Relaxed structures: P-6m2 NbN(10-10) on P4/mmm BaNb4O6(001)

2 cells of NbN(10-10) on 1 of BaNb4O6(001), with [1-21-3] along [100]; the film is strained by +2.9% and +0.3% in the plane and −0.8% along its normal. The learned potential PET-MAD placed the film on the substrate, for up to three pairs of terminations. DFT then relaxed up to 6 Å on each side of the interface, with the rest of the substrate held and the rest of the film rigid, and the same atoms of each slab alone.

The interface (2 Ba, 10 N, 18 Nb and 12 O atoms), relaxed in r2SCAN+rVV10:
42
Lattice="4.1809 0 0 0 4.1809 0 0 0 40.32" pbc="T T F"
O 2.086 2.09 6.504
Ba 0.002 0.001 6.612
Nb 2.091 2.091 8.544
O 4.18 2.092 8.45
O 2.088 4.18 8.45
Nb 2.092 0.003 10.583
Nb 4.179 2.088 10.583
O 4.18 4.178 10.558
Nb 2.09 2.09 12.598
O 2.09 0 12.689
O 0 2.09 12.689
Ba 0 0 14.676
O 2.09 2.09 14.676
O 2.091 0 16.661
O 0 2.09 16.661
Nb 2.09 2.09 16.754
O 0 0 18.734
Nb 2.091 0 18.792
Nb 0 2.091 18.792
Nb 2.091 2.09 20.798
O 2.091 0 20.862
O 0 2.09 20.862
N 0.001 0 23.022
N 2.091 2.09 22.952
Nb 2.091 0 23.581
Nb 0.001 2.09 23.581
N 3.13 1.051 25.317
N 1.052 3.129 25.317
Nb 1.046 1.045 26.155
Nb 3.136 3.135 26.155
N 2.092 2.09 27.853
N 0.001 4.18 27.853
Nb 2.089 0 28.696
Nb 4.179 2.091 28.696
N 3.133 1.047 30.381
N 1.043 3.137 30.381
Nb 1.043 1.047 31.239
Nb 3.133 3.137 31.239
N 4.18 0.002 32.926
N 2.089 2.092 32.926
Nb 2.091 0.006 33.722
Nb 0.001 2.096 33.722

The strained slab of P-6m2 NbN(10-10) alone (10 N and 10 Nb atoms), relaxed in r2SCAN+rVV10:
20
Lattice="4.1809 0 0 0 4.1809 0 0 0 24" pbc="T T F"
N 0.002 0.002 6.659
N 2.092 2.092 6.659
Nb 2.092 0.002 7.225
Nb 0.001 2.092 7.225
N 3.137 1.047 8.997
N 1.047 3.137 8.997
Nb 1.047 1.047 9.817
Nb 3.137 3.137 9.817
N 0.002 0.001 11.519
N 2.093 2.092 11.519
Nb 2.09 0.002 12.363
Nb 4.18 2.092 12.363
N 3.134 1.049 14.047
N 1.044 3.139 14.047
Nb 1.043 1.048 14.905
Nb 3.134 3.139 14.905
N 0 0.004 16.593
N 2.09 2.094 16.593
Nb 2.092 0.008 17.388
Nb 0.002 2.098 17.388

The interface (2 Ba, 10 N, 18 Nb and 12 O atoms), relaxed in r2SCAN+rVV10:
42
Lattice="4.1809 0 0 0 4.1809 0 0 0 40.96" pbc="T T F"
O 2.089 0.001 6.56
O 0 2.088 6.562
Nb 2.097 2.096 6.681
Nb 0.002 2.088 8.616
Nb 2.094 4.172 8.616
O 0.003 4.178 8.721
Nb 2.092 2.09 10.703
O 0 2.087 10.774
O 2.091 4.18 10.775
Ba 0 0 12.751
O 2.09 2.09 12.751
O 2.09 0 14.737
O 0 2.09 14.737
Nb 2.09 2.09 14.829
Nb 0.002 2.09 16.843
Nb 2.09 4.18 16.844
O 4.18 0 16.869
Nb 2.09 2.09 18.961
O 4.18 2.091 18.962
O 2.09 4.177 18.961
O 2.088 2.071 20.877
Ba 0.002 0.018 21.065
N 0 2.026 23.616
N 2.091 4.121 23.617
Nb 2.091 2.026 24.244
Nb 0.001 4.116 24.345
N 1.046 0.982 26.006
N 3.135 3.072 26.006
Nb 3.134 0.984 26.849
Nb 1.046 3.071 26.85
N 0.001 2.027 28.549
N 2.091 4.117 28.549
Nb 2.088 2.028 29.393
Nb 4.179 4.118 29.393
N 1.042 0.984 31.078
N 3.132 3.074 31.078
Nb 3.132 0.984 31.936
Nb 1.042 3.074 31.936
N 4.179 2.029 33.623
N 2.089 4.12 33.623
Nb 2.091 2.033 34.419
Nb 0 4.124 34.419
